Relaxed crystal structures

CsIr4Al2Ge2 (P4/mmm), relaxed in r2SCAN:
{"group": "P4/mmm", "cell": {"a": 4.123, "c": 10.391}, "sites": [["Cs", "1a", 0, 0, 0], ["Ge", "2h", 0.5, 0.5, 0.2188], ["Ir", "4i", 0, 0.5, 0.3503], ["Al", "1b", 0, 0, 0.5], ["Al", "1d", 0.5, 0.5, 0.5]]}

CsIr4Ge3 (P4/mmm), relaxed in r2SCAN:
{"group": "P4/mmm", "cell": {"a": 4.107, "c": 10.188}, "sites": [["Cs", "1a", 0, 0, 0], ["Ge", "2h", 0.5, 0.5, 0.2351], ["Ir", "4i", 0, 0.5, 0.3589], ["Ge", "1b", 0, 0, 0.5]]}

CsYIr4Ge2Si2 (P4/mmm), relaxed in r2SCAN:
{"group": "P4/mmm", "cell": {"a": 4.112, "c": 12.267}, "sites": [["Cs", "1a", 0, 0, 0], ["Ge", "2h", 0.5, 0.5, 0.1938], ["Ir", "4i", 0, 0.5, 0.3065], ["Si", "2g", 0, 0, 0.4], ["Y", "1d", 0.5, 0.5, 0.5]]}

CsYRu4Ge2As2 (P4/mmm), relaxed in r2SCAN:
{"group": "P4/mmm", "cell": {"a": 4.208, "c": 12.019}, "sites": [["Cs", "1a", 0, 0, 0], ["As", "2h", 0.5, 0.5, 0.1987], ["Ru", "4i", 0, 0.5, 0.296], ["Ge", "2g", 0, 0, 0.3951], ["Y", "1d", 0.5, 0.5, 0.5]]}

CsY2Ru6Ge4As2 (I4/mmm), relaxed in r2SCAN:
{"group": "I4/mmm", "cell": {"a": 4.231, "c": 33.687}, "sites": [["Cs", "2a", 0, 0, 0], ["As", "4e", 0, 0, 0.4291], ["Ru", "8g", 0, 0.5, 0.105], ["Ge", "4e", 0, 0, 0.1397], ["Y", "4e", 0, 0, 0.3235], ["Ge", "4e", 0, 0, 0.2152], ["Ru", "4d", 0, 0.5, 0.25]]}

CsY3Ru8Ge4Si2As2 (P4/mmm), relaxed in r2SCAN:
{"group": "P4/mmm", "cell": {"a": 4.212, "c": 21.635}, "sites": [["Cs", "1a", 0, 0, 0], ["As", "2h", 0.5, 0.5, 0.1105], ["Ru", "4i", 0, 0.5, 0.1641], ["Ge", "2g", 0, 0, 0.2184], ["Y", "2h", 0.5, 0.5, 0.2763], ["Ge", "2g", 0, 0, 0.3359], ["Ru", "4i", 0, 0.5, 0.3913], ["Si", "2h", 0.5, 0.5, 0.4411], ["Y", "1b", 0, 0, 0.5]]}

CsY3Ru8Ge4Si2As2 (P4mm), relaxed in r2SCAN:
{"group": "P4mm", "cell": {"a": 4.216, "c": 21.645}, "sites": [["Cs", "1a", 0, 0, -0.0002], ["As", "1b", 0.5, 0.5, 0.1097], ["Ru", "2c", 0.5, 0, 0.1628], ["Ge", "1a", 0, 0, 0.2206], ["Y", "1b", 0.5, 0.5, 0.2698], ["Ru", "1a", 0, 0, 0.3354], ["Si", "2c", 0.5, 0, 0.3863], ["Ru", "1b", 0.5, 0.5, 0.4381], ["Y", "1a", 0, 0, 0.5009], ["Ge", "1b", 0.5, 0.5, 0.5524], ["Ru", "2c", 0.5, 0, 0.6098], ["Ge", "1a", 0, 0, 0.6639], ["Y", "1b", 0.5, 0.5, 0.7231], ["Ge", "1a", 0, 0, 0.7811], ["Ru", "2c", 0.5, 0, 0.8353], ["As", "1b", 0.5, 0.5, 0.8888]]}
